Relaxed surfaces of Mg5Te4Se (R3m)

Miller indices refer to the conventional cell with roughly a = 4.1 Å, c = 49.5 Å. A slab's termination, or an adsorbate's site, needn't be the most stable one. Unless it was free, the lattice is the bulk crystal's, which may come from another functional.

A (0 1 -1 11) slab (40 Mg, 8 Se and 32 Te atoms), relaxed in r2SCAN+rVV10 with the first 26 atoms held:
80
Lattice="8.2393 0 0 2.0598 21.3918 0 0 0 25.6115" pbc="T T F"
Te 4.12 9.818 10.808
Te 8.239 9.818 10.808
Mg 2.06 16.087 11.144
Mg 6.179 16.087 11.144
Te 2.06 13.276 11.978
Te 6.179 13.276 11.978
Mg 2.06 10.457 12.806
Mg 6.179 10.457 12.806
Se 4.12 16.603 13.047
Se 8.239 16.603 13.047
Mg 2.06 18.573 13.066
Mg 6.179 18.573 13.066
Te 4.12 20.656 13.173
Te 8.239 20.656 13.173
Mg 4.12 1.357 13.288
Mg 8.239 1.357 13.288
Te 2.06 3.452 13.404
Te 6.179 3.452 13.404
Mg 4.12 5.543 13.516
Mg 8.239 5.543 13.516
Te 2.06 7.636 13.631
Te 6.179 7.636 13.631
Mg 4.12 13.905 13.967
Mg 8.239 13.905 13.967
Te 4.12 11.094 14.801
Te 8.239 11.094 14.801
Te 2.174 3.089 7.235
Te 6.31 3.72 7.249
Te 2.105 7.505 7.512
Te 6.19 8.054 7.536
Mg 3.969 0.892 7.705
Mg 8.3 1.04 7.687
Mg 4.004 5.325 7.686
Te 2.047 11.886 7.692
Se 4.05 20.586 7.678
Se 8.227 20.805 7.665
Mg 8.013 5.872 7.751
Te 6.166 11.937 7.852
Mg 6.185 14.552 7.861
Mg 3.93 9.789 7.967
Mg 8.399 9.796 7.952
Mg 8.22 18.435 8.781
Mg 4.099 18.32 8.856
Te 4.006 15.59 8.993
Te 8.332 15.678 8.957
Mg 4.006 12.536 9.821
Mg 8.341 12.528 9.827
Mg 2.07 3.59 10.14
Mg 6.208 3.64 10.129
Mg 4.128 20.939 10.327
Mg 8.242 20.991 10.337
Se 2.034 18.782 10.395
Se 6.172 18.814 10.381
Te 4.14 1.568 10.455
Te 8.245 1.565 10.451
Te 4.152 5.627 10.532
Mg 6.182 7.769 10.483
Te 8.263 5.632 10.567
Mg 2.078 7.699 10.678
Mg 4.14 16.457 15.719
Mg 8.219 16.454 15.715
Se 2.059 14.446 15.844
Se 6.178 14.475 15.864
Mg 4.336 8.377 16.045
Mg 4.114 20.553 16.003
Mg 8.244 20.583 16.003
Mg 8.014 8.38 16.055
Te 2.058 18.422 16.123
Te 6.182 18.463 16.124
Mg 6.179 3.206 16.211
Mg 2.065 3.382 16.162
Te 4.101 1.188 16.373
Te 8.257 1.176 16.377
Mg 2.059 11.836 16.422
Mg 6.18 11.837 16.531
Te 4.214 5.318 16.627
Te 8.148 5.311 16.63
Mg 2.06 6.528 17.665
Te 2.058 9.18 17.697
Te 6.174 9.427 17.896

A (11-20) slab (25 Mg, 5 Se and 20 Te atoms), relaxed in r2SCAN+rVV10 with the first 10 atoms held:
50
Lattice="7.1355 0 0 2.3785 16.9257 0 0 0 22.5593" pbc="T T F"
Se 0 0.001 11.28
Mg 4.757 1.572 11.28
Te 2.378 3.284 11.28
Mg 7.135 5.011 11.28
Te 4.757 6.74 11.28
Mg 2.378 8.463 11.28
Te 7.135 10.189 11.28
Mg 2.378 11.917 11.28
Te 4.757 13.64 11.28
Mg 7.135 15.355 11.28
Te 7.764 10.309 6.464
Te 4.821 13.763 6.913
Te 2.22 3.183 6.997
Te 4.859 6.752 7.006
Se 6.567 0.083 7.133
Mg 2.62 12.036 7.326
Mg 7.155 5.011 7.384
Mg 2.582 8.531 7.378
Mg 4.562 1.623 7.615
Mg 7.042 15.4 7.661
Mg 6.231 11.766 8.469
Mg 3.485 4.95 8.921
Mg 0.975 1.54 9.064
Te 1.254 6.785 9.174
Mg 5.937 8.284 9.196
Te 3.829 10.263 9.194
Mg 3.625 15.186 9.2
Se 3.379 0.03 9.348
Te 5.89 3.4 9.279
Te 8.331 13.56 9.259
Se 3.379 0.03 13.211
Te 5.89 3.4 13.28
Te 8.331 13.56 13.3
Te 1.254 6.785 13.385
Mg 5.937 8.284 13.364
Te 3.829 10.263 13.365
Mg 3.625 15.186 13.359
Mg 0.975 1.54 13.495
Mg 3.485 4.95 13.639
Mg 6.231 11.766 14.09
Mg 4.562 1.623 14.945
Mg 7.042 15.4 14.898
Mg 7.155 5.011 15.175
Mg 2.582 8.531 15.181
Mg 2.62 12.036 15.233
Se 6.567 0.083 15.426
Te 2.22 3.183 15.562
Te 4.859 6.752 15.553
Te 4.821 13.763 15.646
Te 7.764 10.309 16.095

A (0 1 -1 11) slab (20 Mg, 4 Se and 16 Te atoms), relaxed in r2SCAN+rVV10 with the first 13 atoms held:
40
Lattice="4.1197 0 0 2.0598 21.3918 0 0 0 25.3706" pbc="T T F"
Te 2.06 10.244 10.568
Mg 4.12 16.512 10.903
Te 4.12 13.702 11.737
Mg 4.12 10.883 12.565
Se 2.06 17.029 12.806
Mg 4.12 18.999 12.825
Te 2.06 21.082 12.932
Mg 2.06 1.783 13.047
Te 4.12 3.878 13.163
Mg 2.06 5.968 13.275
Te 4.12 8.062 13.39
Mg 2.06 14.331 13.726
Te 2.06 11.52 14.56
Te 4.12 3.875 7.009
Te 4.12 8.123 7.241
Mg 2.06 1.455 7.444
Mg 2.06 6.011 7.424
Se 2.06 21.168 7.416
Te 4.12 12.366 7.465
Mg 2.06 10.402 7.671
Mg 2.06 18.737 8.58
Te 2.06 16.062 8.962
Mg 2.06 13.192 9.323
Mg 4.12 4.072 9.808
Mg 2.06 21.365 10.028
Mg 4.12 8.233 10.087
Te 2.06 2.03 10.24
Se 4.12 19.36 10.168
Te 2.06 6.073 10.367
Mg 2.06 16.889 15.42
Mg 2.06 8.846 15.464
Se 4.12 14.89 15.668
Mg 2.06 20.813 15.703
Mg 4.12 3.325 15.86
Te 4.12 18.821 15.978
Mg 4.12 12.354 16.151
Te 2.06 1.471 16.272
Te 2.06 5.56 16.501
Mg 4.12 7.011 17.448
Te 4.12 9.626 17.474

A (01-18) slab (20 Mg, 4 Se and 16 Te atoms), relaxed in r2SCAN+rVV10 with the first 14 atoms held:
40
Lattice="4.1197 0 0 0 19.4163 0 0 0 27.3338" pbc="T T F"
Mg 2.06 2.812 11.499
Mg 0 6.392 12.147
Te 2.06 0.141 12.726
Mg 0 17.47 12.916
Te 2.06 15.385 13.109
Mg 0 13.296 13.299
Te 0 3.733 13.38
Te 2.06 11.208 13.489
Mg 0 9.132 13.687
Se 2.06 7.18 13.954
Mg 0 1.064 14.609
Mg 2.06 4.644 15.257
Te 0 17.809 15.836
Mg 2.06 15.722 16.026
Te 0 6.94 7.033
Mg 0 4.699 8.582
Mg 2.06 7.657 8.73
Te 0 1.943 9.414
Te 0 17.185 9.889
Mg 2.06 19.262 9.863
Te 0 12.967 10.257
Mg 2.06 15.031 10.288
Te 2.06 5.396 10.429
Se 0 8.921 10.758
Mg 2.06 10.782 10.779
Te 0 13.644 16.146
Te 0 9.546 16.551
Mg 2.06 11.628 16.62
Te 2.06 1.811 16.725
Se 0 5.555 16.884
Mg 2.06 7.493 16.883
Mg 2.06 18.504 17.583
Mg 0 3.295 18.326
Mg 0 14.21 18.946
Te 2.06 16.153 19.026
Mg 0 9.987 19.366
Te 2.06 12.071 19.503
Mg 0 5.877 19.663
Te 2.06 7.938 19.81
Se 2.06 4.046 19.893

A (1 1 -2 30) slab (40 Mg, 8 Se and 32 Te atoms), relaxed in r2SCAN+rVV10 with the first 40 atoms held:
80
Lattice="7.1355 0 0 2.3785 26.6603 0 0 0 23.6614" pbc="T T F"
Mg 7.135 8.56 9.775
Te 1.189 11.239 9.791
Mg 2.378 13.927 9.817
Te 3.568 16.616 9.845
Te 1.189 0.703 9.946
Se 5.946 5.972 9.87
Mg 4.757 19.301 9.869
Te 5.946 21.989 9.895
Mg 4.757 24.677 9.922
Mg 7.135 3.382 9.963
Mg 3.568 6.969 11.083
Te 4.757 9.648 11.099
Mg 5.946 12.335 11.125
Se 2.378 4.38 11.177
Te 7.135 15.024 11.153
Mg 8.325 17.71 11.176
Te 2.378 20.397 11.203
Mg 8.325 23.085 11.23
Mg 3.568 1.791 11.271
Te 7.135 25.771 11.254
Mg 7.135 5.377 12.391
Te 1.189 8.056 12.407
Mg 2.378 10.744 12.433
Se 5.946 2.789 12.485
Te 3.568 13.433 12.461
Mg 4.757 16.118 12.484
Te 5.946 18.806 12.51
Mg 4.757 21.494 12.537
Mg 7.135 0.199 12.578
Te 3.568 24.18 12.562
Mg 3.568 3.786 13.699
Te 4.757 6.465 13.714
Mg 5.946 9.152 13.741
Se 2.378 1.197 13.793
Te 7.135 11.841 13.768
Mg 8.325 14.527 13.792
Te 2.378 17.214 13.818
Mg 8.325 19.902 13.845
Te 7.135 22.588 13.869
Mg 5.946 25.268 13.886
Te 8.268 14.491 7.093
Te 3.505 19.876 7.139
Te 5.69 25.26 7.083
Te 1.227 3.901 7.176
Se 6.255 8.988 7.279
Mg 6.968 11.639 7.497
Mg 2.166 17.176 7.503
Mg 4.492 22.561 7.532
Mg 2.461 1.285 7.584
Mg 7.406 6.482 7.684
Mg 3.999 9.687 8.441
Te 4.627 12.727 8.363
Te 7.029 18.28 8.513
Te 4.85 2.308 8.556
Se 2.499 7.466 8.638
Mg 6.083 15.381 8.566
Mg 8.457 20.835 8.615
Te 2.204 23.675 8.556
Mg 7.929 26.141 8.585
Mg 3.365 4.817 8.746
Mg 6.952 2.334 14.908
Mg 2.209 7.64 14.984
Se 8.445 26.356 15.014
Te 1.3 4.807 15.053
Mg 4.37 13.058 15.14
Mg 4.877 18.438 15.106
Te 3.658 10.222 15.154
Te 5.75 15.545 15.169
Mg 2.822 24.136 15.223
Te 3.431 21.105 15.31
Mg 3.847 0.707 15.964
Mg 6.14 5.889 16.048
Mg 1.252 11.202 16.13
Mg 8.035 16.652 16.188
Mg 5.769 22.202 16.163
Se 5.071 24.847 16.385
Te 4.821 3.292 16.475
Te 7.175 8.545 16.503
Te 2.102 13.922 16.608
Te 7.075 19.342 16.562
